Monoclinic Y2Br4ICl from first principles

Y2Br4ICl was built from ScBr2I (C2/m; itself a constructed crystal) by replacing 50% of the I by Cl in an ordered pattern, then replacing Sc by Y.

Structure relaxed by HSE06+D3 in the program VASP. Relaxed separately: r2SCAN+D3(BJ) (our DFT code) and the machine-learned potential MACE-MPA-0+D3(BJ).

Computing times, on virtual CPUs of a shared AMD EPYC server
Method | k-points | One run
HSE06+D3 (VASP) | 2×2×2 | not given
r2SCAN+D3(BJ) (our DFT code) | 5×5×4 | 75 s on 1 CPU
r2SCAN+rVV10 (our DFT code) | 5×5×4 | 62 s on 1 CPU
DD-r2SCANH (our DFT code) | 3×3×2 | 1.7 min on 1 CPU
MACE-MPA-0+D3(BJ) | n/a | under 1 s on 1 CPU
One run is the wall time to compute the 8-atom cell from scratch, at fixed geometry with those k-points, plus any analysis of its bands, orbitals and charges, which differs between methods. One run of DD-r2SCANH (our DFT code) leaves out the run for its permittivity. Semilocal runs correct the energies, forces and stresses of HSE06+D3 (VASP) for a coarse k-mesh, and a single run's time leaves them out.

Spin-orbit coupling is left out of the properties listed below, though the crystal holds I. The formation energy's elemental references include the Br2 molecule and the I2 molecule. HSE06+D3 (VASP): In tests on layered crystals, this functional mostly had a layer's own lattice within 1%, but put the layers 2 to 3% too far apart. The HSE06+D3 k-mesh is coarse, which can put its gap about 0.1 eV off.

data_Y2Br4ICl
_symmetry_space_group_name_H-M 'Cm'
_symmetry_Int_Tables_number 8
_cell_length_a 7.179
_cell_length_b 12.434
_cell_length_c 7.127
_cell_angle_alpha 90
_cell_angle_beta 110.67
_cell_angle_gamma 90
loop_
_atom_site_label
_atom_site_fract_x
_atom_site_fract_y
_atom_site_fract_z
Y1 0.0061 0.1668 0.0054
Br1 0.2741 0.3163 0.2473
Br2 0.2502 0.1747 0.7747
Cl1 0.1937 0 0.2185
I1 0.7456 0 0.7266

At 0 K, HSE06+D3 finds no imaginary vibration at the zone centre.

Property | HSE06+D3 | r2SCAN+D3(BJ) | MACE-MPA-0+D3(BJ)
Band gap (eV) | 4.62 | 3.80 | n/a
Formation energy (eV/atom) | n/a | −2.344 | −2.180
Volume per atom (Å³) | 37.20 | 35.71 | 35.80
Bulk modulus (GPa) | n/a | n/a | 8
Harmonic-mean hole mass (m_e) | n/a | 1.68 | n/a

In HSE06+D3 the gap is indirect; the valence edge is mainly I p and Br p; the conduction edge is mainly Y d. The hybrid DD-r2SCANH in our DFT code disagrees on the band gap, giving 6.07 eV.